Relaxed structures: P42/mnm V8N(100) on Pm-3m ScPd3(100)

3 cells of V8N(100) on 5 of ScPd3(100), with [001] along [012]; the film is strained by +2.2% and +0.1% in the plane and −1.2% along its normal. The learned potential PET-MAD placed the film on the substrate, for up to three pairs of terminations. DFT then relaxed up to 6 Å on each side of the interface, with the rest of the substrate held and the rest of the film rigid, and the same atoms of each slab alone.

The interface (9 N, 45 Pd, 15 Sc and 72 V atoms), relaxed in r2SCAN+rVV10:
141
Lattice="3.9657 7.9315 0 -7.9315 3.9657 0 0 0 36" pbc="T T F"
Sc 0 0 6.547
Sc -3.965 3.966 6.547
Sc 0 3.966 6.547
Sc -3.965 7.931 6.547
Sc 0 7.931 6.547
Pd -1.988 1.98 6.551
Pd -5.954 5.946 6.551
Pd -1.988 5.946 6.551
Pd 1.978 5.946 6.551
Pd -1.988 9.912 6.551
Pd -0.002 1.98 8.468
Pd -5.949 3.965 8.468
Pd -1.983 3.965 8.468
Pd 1.983 3.965 8.468
Pd -3.967 5.946 8.468
Pd -0.001 5.946 8.468
Pd -1.983 7.931 8.468
Pd 1.982 7.931 8.468
Pd -3.967 9.912 8.468
Pd -0.001 9.912 8.468
Pd -1.984 1.984 10.46
Sc -3.966 3.964 10.482
Sc 0 3.964 10.482
Pd -5.949 5.95 10.46
Pd -1.983 5.95 10.46
Pd 1.982 5.95 10.46
Sc -3.966 7.93 10.482
Sc 0 7.93 10.482
Sc 3.966 7.93 10.482
Pd -1.984 9.915 10.46
Pd 0.007 1.965 12.442
Pd -3.983 5.938 12.448
Pd 0.003 5.948 12.449
Pd -5.95 7.909 12.44
Pd -1.982 7.935 12.426
Pd 1.995 7.929 12.443
Pd -3.953 9.899 12.428
Pd -3.965 1.997 12.451
Pd -5.946 3.956 12.458
Pd -1.994 3.97 12.451
Sc -0.026 3.936 14.323
Sc 0.018 7.98 14.339
Pd -1.956 1.983 14.419
Sc -3.995 3.997 14.42
Pd 2.042 5.915 14.375
Pd -2.018 5.993 14.398
Sc -3.974 7.892 14.363
Pd -1.994 9.888 14.447
Sc -3.923 11.843 14.379
Pd -5.978 5.906 14.481
Pd 0.076 6.017 16.227
Pd -3.901 2.009 16.405
Pd 1.811 3.917 16.422
Pd -1.951 4.099 16.362
Pd -1.884 7.921 16.445
Pd 2.059 7.873 16.357
Pd -0.043 1.916 16.487
Pd -4.024 6.051 16.519
Pd -4.031 9.665 16.469
Pd -5.998 3.791 16.572
V 0.351 8.093 18.21
V -2.203 2.675 18.322
V -0.942 5.479 18.317
V 0.302 3.394 18.525
V 1.671 5.98 18.467
V -0.961 0.663 18.577
V -6.31 5.186 18.623
V -4.974 7.747 18.606
V -5.05 2.62 18.741
V -3.672 10.431 18.681
V -3.745 5.269 18.787
V -2.452 7.941 18.811
N -3.429 3.452 19.567
N -2.139 6.14 19.619
N -0.79 8.758 19.594
V -3.176 1.676 20.58
V -0.446 2.035 20.591
V -1.86 4.336 20.587
V 0.859 4.695 20.569
V -0.538 6.984 20.58
V 2.179 7.315 20.576
V -7.115 3.75 20.731
V -5.805 6.393 20.709
V -4.49 9.035 20.707
V -4.629 4.098 20.975
V -3.338 6.75 20.999
V -2.001 9.403 20.98
V -1.353 0.811 22.542
V -0.034 3.451 22.54
V 1.29 6.093 22.531
V -2.515 3.035 22.795
V -1.198 5.684 22.794
V 0.128 8.323 22.794
V -5.099 2.685 22.925
V -6.516 5.037 22.911
V -3.776 5.319 22.931
V -5.2 7.683 22.913
V -2.452 7.975 22.932
V -3.872 10.328 22.917
N -0.135 0.198 23.892
N 1.187 2.842 23.892
N 2.509 5.486 23.892
V -3.085 1.668 24.866
V -0.367 1.964 24.862
V -1.763 4.312 24.866
V 0.955 4.608 24.862
V -0.441 6.955 24.866
V 2.277 7.252 24.862
V -4.346 3.958 24.998
V -3.024 6.602 24.998
V -1.702 9.246 24.998
V -6.817 3.543 25.209
V -5.495 6.187 25.209
V -4.174 8.831 25.209
V -2.261 2.908 26.85
V -0.939 5.552 26.85
V 0.383 8.196 26.85
V -1.036 0.644 27.04
V 0.286 3.288 27.04
V 1.608 5.932 27.04
V -6.362 4.962 27.138
V -5.04 7.606 27.138
V -3.718 10.249 27.138
V -5.016 2.633 27.252
V -3.694 5.277 27.252
V -2.372 7.92 27.252
N -3.487 3.52 28.336
N -2.165 6.164 28.336
N -0.843 8.808 28.336
V -3.033 1.64 28.865
V -1.711 4.284 28.865
V -0.389 6.928 28.865
V -0.426 1.988 29.02
V 0.896 4.632 29.02
V 2.217 7.276 29.02
V -7.143 3.694 29.123
V -5.822 6.338 29.123
V -4.5 8.981 29.123
V -4.837 4.195 29.496
V -3.515 6.839 29.496
V -2.193 9.483 29.496

The strained slab of P42/mnm V8N(100) alone (9 N and 72 V atoms), relaxed in r2SCAN+rVV10:
81
Lattice="3.9657 7.9315 0 -7.9315 3.9657 0 0 0 25.6" pbc="T T F"
V -2.136 2.828 7.134
V -0.814 5.472 7.134
V 0.507 8.116 7.134
V -1.089 0.652 7.586
V 0.233 3.296 7.586
V -6.469 4.995 7.606
V 1.556 5.94 7.586
V -5.147 7.638 7.607
V -3.825 10.282 7.607
V -5.133 2.674 7.767
V -3.811 5.317 7.767
V -2.489 7.961 7.767
N -3.393 3.456 8.399
N -2.071 6.1 8.399
N -0.749 8.744 8.399
V -3.178 1.697 9.458
V -0.504 2.012 9.542
V -1.856 4.341 9.457
V 0.818 4.656 9.542
V -0.534 6.984 9.458
V 2.14 7.3 9.542
V -7.167 3.691 9.615
V -5.845 6.335 9.615
V -4.523 8.979 9.615
V -4.614 4.067 9.845
V -3.292 6.711 9.845
V -1.97 9.355 9.846
V -1.353 0.784 11.465
V -0.031 3.428 11.465
V 1.29 6.072 11.465
V -2.521 3.019 11.697
V -1.199 5.663 11.697
V 0.123 8.307 11.697
V -5.087 2.652 11.812
V -6.501 5.013 11.825
V -3.765 5.296 11.812
V -5.179 7.656 11.825
V -2.443 7.94 11.812
V -3.857 10.3 11.825
N -0.121 0.169 12.804
N 1.201 2.812 12.804
N 2.523 5.456 12.804
V -3.071 1.638 13.778
V -0.353 1.934 13.774
V -1.749 4.282 13.778
V 0.969 4.578 13.774
V -0.428 6.926 13.778
V 2.291 7.222 13.774
V -4.332 3.929 13.911
V -3.01 6.572 13.911
V -1.688 9.216 13.911
V -6.803 3.513 14.122
V -5.482 6.157 14.122
V -4.16 8.801 14.122
V -2.247 2.878 15.762
V -0.925 5.522 15.762
V 0.397 8.166 15.762
V -1.022 0.615 15.952
V 0.3 3.258 15.952
V 1.622 5.902 15.952
V -6.348 4.932 16.05
V -5.026 7.576 16.05
V -3.704 10.22 16.05
V -5.002 2.603 16.165
V -3.68 5.247 16.165
V -2.358 7.891 16.165
N -3.473 3.491 17.248
N -2.151 6.135 17.248
N -0.829 8.778 17.248
V -3.019 1.61 17.778
V -1.697 4.254 17.778
V -0.375 6.898 17.778
V -0.412 1.958 17.932
V 0.909 4.602 17.932
V 2.231 7.246 17.932
V -7.13 3.664 18.035
V -5.808 6.308 18.035
V -4.486 8.952 18.035
V -4.823 4.165 18.409
V -3.502 6.809 18.409
V -2.18 9.453 18.409

The interface (9 N, 45 Pd, 15 Sc and 72 V atoms), relaxed in r2SCAN+rVV10:
141
Lattice="3.9657 7.9315 0 -7.9315 3.9657 0 0 0 38.4" pbc="T T F"
Sc 0 0 7.508
Pd -1.988 1.98 7.512
Sc -3.965 3.966 7.508
Sc 0 3.966 7.508
Pd -5.954 5.946 7.512
Pd -1.988 5.946 7.512
Pd 1.978 5.946 7.512
Sc -3.965 7.931 7.508
Sc 0 7.931 7.508
Pd -1.988 9.912 7.512
Pd -0.002 1.98 9.429
Pd -5.949 3.965 9.429
Pd -1.983 3.965 9.429
Pd 1.983 3.965 9.429
Pd -3.967 5.946 9.429
Pd -0.001 5.946 9.429
Pd -1.983 7.931 9.429
Pd 1.982 7.931 9.429
Pd -3.967 9.912 9.429
Pd -0.001 9.912 9.429
Pd -1.984 1.984 11.421
Sc -3.966 3.964 11.443
Sc 0 3.964 11.443
Pd -5.949 5.95 11.421
Pd -1.983 5.95 11.421
Pd 1.982 5.95 11.421
Sc -3.966 7.93 11.443
Sc 0 7.93 11.443
Sc 3.966 7.93 11.443
Pd -1.984 9.915 11.421
Pd -4.001 2.004 13.437
Pd -0.013 1.962 13.435
Pd -5.907 3.941 13.396
Pd -2.051 3.97 13.398
Pd -3.94 5.96 13.389
Pd -0.017 5.967 13.415
Pd -5.935 7.901 13.403
Pd -1.988 7.939 13.434
Pd 1.979 7.971 13.418
Pd -3.902 9.878 13.372
Sc -0.169 3.961 15.184
Pd 2.118 5.931 15.207
Sc -3.812 11.756 15.231
Pd -5.811 5.877 15.309
Sc -0.088 8.046 15.3
Pd -2.085 5.953 15.436
Pd -2.132 2.104 15.463
Sc -4.035 3.981 15.503
Sc -3.874 7.924 15.466
Pd -1.986 9.871 15.676
Pd 1.785 3.948 16.938
Pd 0.148 6.026 16.946
Pd 0.1 1.837 16.986
Pd 2.123 7.894 16.999
Pd -1.775 7.6 17.793
Pd -0.222 10.024 17.829
Pd -2.779 4.731 17.885
Pd -5.66 4.509 18.426
Pd -3.116 9.895 18.415
V -1.793 2.374 18.589
Pd -4.313 7.079 18.615
V 2.291 5.581 18.829
V -0.426 4.76 18.891
V 0.666 7.657 18.916
V -0.319 0.205 18.954
V 1.01 2.806 19.074
V -3.656 3.499 20.169
V -2.281 6.161 20.164
V -1.065 8.816 20.196
V -6.181 3.098 20.619
V -3.541 8.406 20.63
V -4.852 5.707 20.681
V 1.778 4.105 20.831
V 3.068 6.73 20.783
V 1.701 9.056 20.841
V 0.437 1.408 20.866
V -0.912 3.742 20.923
V 0.408 6.393 20.908
N -2.609 2.941 21.688
N -1.276 5.582 21.71
N 0.053 8.234 21.697
V -4.133 2.068 22.637
V -2.821 4.721 22.621
V -1.487 7.37 22.637
V -5.461 4.379 22.674
V -4.141 7.029 22.668
V -2.819 9.68 22.66
V -0.135 0.068 22.803
V 1.193 2.712 22.825
V 2.518 5.359 22.795
V -1.353 2.325 23.069
V -0.011 4.98 23.083
V 1.308 7.628 23.079
V -5.942 2.979 24.637
V -4.62 5.623 24.637
V -3.298 8.267 24.637
V -3.468 3.401 24.904
V -2.146 6.044 24.904
V -0.824 8.688 24.904
V -2.194 1.098 25.012
V 0.525 1.389 25.015
V -0.872 3.742 25.012
V 1.847 4.033 25.015
V 0.45 6.385 25.012
V 3.169 6.677 25.015
N -7.176 3.59 25.984
N -5.855 6.234 25.984
N -4.533 8.877 25.984
V -4.199 2.106 26.934
V -5.61 4.46 26.922
V -2.877 4.749 26.934
V -4.288 7.104 26.922
V -1.555 7.393 26.934
V -2.966 9.748 26.922
V -1.61 2.458 27.087
V -0.288 5.102 27.087
V 1.034 7.745 27.087
V -0.46 0.232 27.354
V 0.862 2.876 27.354
V 2.184 5.52 27.354
V -3.714 3.512 28.884
V -2.392 6.156 28.884
V -1.07 8.8 28.884
V -6.234 3.121 29.074
V -4.912 5.764 29.074
V -3.59 8.408 29.074
V -2.371 1.189 29.286
V 0.418 1.447 29.294
V -1.049 3.833 29.286
V 1.74 4.09 29.294
V 0.273 6.477 29.286
V 3.062 6.734 29.294
N -2.462 2.885 30.371
N -1.14 5.529 30.371
N 0.182 8.172 30.371
V -4.241 2.123 30.882
V -5.519 4.413 30.929
V -2.919 4.767 30.882
V -4.197 7.057 30.929
V -1.597 7.41 30.882
V -2.875 9.7 30.929

The strained slab of P42/mnm V8N(100) alone (9 N and 72 V atoms), relaxed in r2SCAN+rVV10:
81
Lattice="3.9657 7.9315 0 -7.9315 3.9657 0 0 0 25.6" pbc="T T F"
V -1.281 2.597 6.69
V 0.04 5.242 6.69
V 1.362 7.884 6.69
V 0.823 2.735 6.808
V 2.146 5.378 6.809
V 3.467 8.022 6.809
V -3.713 3.462 8.206
V -2.391 6.106 8.206
V -1.07 8.75 8.206
V -4.879 5.715 8.526
V -3.557 8.359 8.526
V -2.235 11.002 8.526
V 0.417 1.383 8.721
V 1.739 4.027 8.721
V 3.061 6.671 8.721
V -2.183 1.102 8.776
V -0.86 3.746 8.776
V 0.461 6.39 8.776
N -2.559 2.944 9.606
N -1.238 5.588 9.606
N 0.084 8.232 9.606
V -5.45 4.38 10.576
V -2.813 4.704 10.556
V -4.128 7.023 10.576
V -1.491 7.348 10.556
V -2.806 9.667 10.576
V -0.169 9.991 10.556
V -0.112 0.057 10.739
V 1.21 2.701 10.738
V 2.532 5.345 10.739
V -1.338 2.312 10.975
V -0.016 4.956 10.975
V 1.306 7.6 10.975
V -5.918 2.965 12.551
V -4.596 5.609 12.551
V -3.274 8.253 12.551
V -3.444 3.387 12.818
V -2.122 6.031 12.818
V -0.8 8.675 12.818
V 0.549 1.376 12.929
V -0.848 3.728 12.926
V 1.871 4.019 12.929
V 0.474 6.372 12.926
V 3.193 6.663 12.929
V 1.796 9.015 12.926
N -7.152 3.576 13.898
N -5.831 6.22 13.898
N -4.509 8.864 13.898
V -4.175 2.092 14.848
V -5.586 4.447 14.835
V -2.853 4.736 14.848
V -4.264 7.091 14.835
V -1.531 7.38 14.848
V -2.942 9.734 14.835
V -1.586 2.444 15.001
V -0.264 5.088 15.001
V 1.058 7.732 15.001
V -0.436 0.218 15.267
V 0.886 2.862 15.267
V 2.208 5.506 15.267
V -3.69 3.499 16.798
V -2.368 6.143 16.798
V -1.046 8.786 16.798
V -6.21 3.107 16.988
V -4.888 5.751 16.988
V -3.566 8.395 16.988
V -2.347 1.175 17.2
V 0.442 1.433 17.208
V -1.025 3.819 17.2
V 1.764 4.077 17.208
V 0.297 6.463 17.2
V 3.086 6.72 17.208
N -2.438 2.871 18.285
N -1.116 5.515 18.285
N 0.206 8.159 18.285
V -4.217 2.109 18.796
V -5.494 4.399 18.843
V -2.895 4.753 18.796
V -4.173 7.043 18.843
V -1.573 7.397 18.796
V -2.851 9.687 18.843

The interface (9 N, 45 Pd, 15 Sc and 72 V atoms), relaxed in r2SCAN+rVV10:
141
Lattice="3.9657 7.9315 0 -7.9315 3.9657 0 0 0 38.4" pbc="T T F"
Pd -3.967 1.983 7.658
Pd -0.001 1.983 7.658
Pd -5.951 3.967 7.657
Pd -1.985 3.967 7.657
Pd 1.98 3.967 7.657
Pd -3.967 5.949 7.658
Pd -0.001 5.949 7.658
Pd -1.985 7.932 7.657
Pd 1.98 7.932 7.657
Pd -3.967 9.915 7.658
Sc 0 0.001 9.514
Sc -3.965 3.966 9.514
Sc 0 3.967 9.514
Sc -3.965 7.932 9.514
Sc 0 7.932 9.514
Pd -1.984 1.985 9.587
Pd -5.95 5.95 9.587
Pd -1.984 5.95 9.587
Pd 1.982 5.95 9.587
Pd -1.984 9.916 9.587
Pd -3.966 1.983 11.547
Pd 0 1.983 11.547
Pd -5.95 3.966 11.546
Pd -1.984 3.966 11.546
Pd 1.982 3.966 11.546
Pd -3.966 5.949 11.547
Pd 0 5.949 11.547
Pd -1.984 7.932 11.546
Pd 1.982 7.932 11.546
Pd -3.966 9.915 11.547
Sc -0.002 0.009 13.442
Pd -2.002 2.002 13.511
Sc -3.968 3.972 13.45
Sc -0.011 3.982 13.453
Pd -5.935 5.952 13.52
Pd -1.988 5.955 13.534
Pd 1.953 5.955 13.516
Sc -3.969 7.921 13.459
Sc -0.016 7.937 13.454
Pd -1.971 9.905 13.518
Pd 0.005 2.018 15.449
Pd -3.989 9.911 15.418
Pd -5.91 3.954 15.479
Pd -2.017 3.969 15.511
Pd 1.946 3.974 15.496
Pd -3.966 5.935 15.537
Pd -0.032 5.993 15.531
Pd -2.003 7.927 15.538
Pd 1.953 7.974 15.458
Pd -0.014 9.906 15.544
Sc -7.877 3.994 17.163
Sc -0.091 4.05 17.277
Sc -4.079 7.938 17.291
Sc -3.946 3.861 17.405
Sc -0.023 8.004 17.41
Pd 2.012 6.07 17.486
Pd -1.862 1.949 17.592
Pd -5.961 5.912 17.586
Pd -2.129 9.886 17.553
Pd -2.069 5.99 17.724
V 0.098 2.234 19.548
V 1.489 4.923 19.592
V 2.73 7.683 19.588
V -6.552 4.107 19.776
V -3.973 9.522 19.799
V -5.276 6.851 19.881
V -2.717 7.302 19.902
V -1.387 9.855 19.893
V -2.778 2.181 20.03
V -4.06 4.719 20.002
V -1.351 4.753 20.037
V -0.157 7.451 20.169
N -1.11 2.986 20.854
N 0.224 5.621 20.853
N 1.486 8.317 20.874
V -0.89 1.234 21.862
V 0.447 3.865 21.883
V -6.096 5.516 21.879
V 1.758 6.526 21.873
V -4.763 8.18 21.892
V -3.445 10.812 21.855
V -4.832 3.277 21.997
V -3.495 5.902 21.998
V -2.207 8.549 22.009
V -2.329 3.629 22.254
V -1.002 6.266 22.26
V 0.295 8.938 22.278
V -6.981 4.295 23.821
V -5.665 6.943 23.838
V -4.337 9.585 23.822
V -0.211 2.551 24.086
V 1.117 5.209 24.084
V 2.428 7.856 24.085
V -2.796 2.212 24.211
V -4.204 4.563 24.202
V -1.465 4.846 24.2
V -2.881 7.206 24.204
V -0.144 7.494 24.214
V -1.567 9.855 24.201
N -5.759 3.69 25.178
N -4.437 6.334 25.178
N -3.115 8.977 25.178
V -5.991 5.455 26.148
V -4.669 8.099 26.148
V -3.347 10.743 26.148
V -0.778 1.194 26.151
V 0.544 3.837 26.151
V 1.866 6.481 26.151
V -2.038 3.484 26.284
V -0.716 6.128 26.284
V 0.606 8.772 26.284
V -4.51 3.069 26.495
V -3.188 5.713 26.495
V -1.866 8.356 26.495
V 0.047 2.434 28.136
V 1.369 5.077 28.136
V 2.69 7.721 28.136
V -6.66 4.136 28.326
V -5.338 6.779 28.326
V -4.016 9.423 28.326
V -4.054 4.487 28.424
V -2.732 7.131 28.424
V -1.41 9.775 28.424
V -2.708 2.159 28.538
V -1.386 4.802 28.538
V -0.064 7.446 28.538
N -1.179 3.046 29.622
N 0.142 5.69 29.622
N 1.464 8.334 29.622
V -0.726 1.165 30.151
V 0.596 3.809 30.151
V 1.918 6.453 30.151
V -6.05 5.479 30.305
V -4.728 8.123 30.305
V -3.406 10.767 30.305
V -4.836 3.219 30.409
V -3.514 5.863 30.409
V -2.192 8.507 30.409
V -2.53 3.721 30.782
V -1.208 6.365 30.782
V 0.114 9.008 30.782
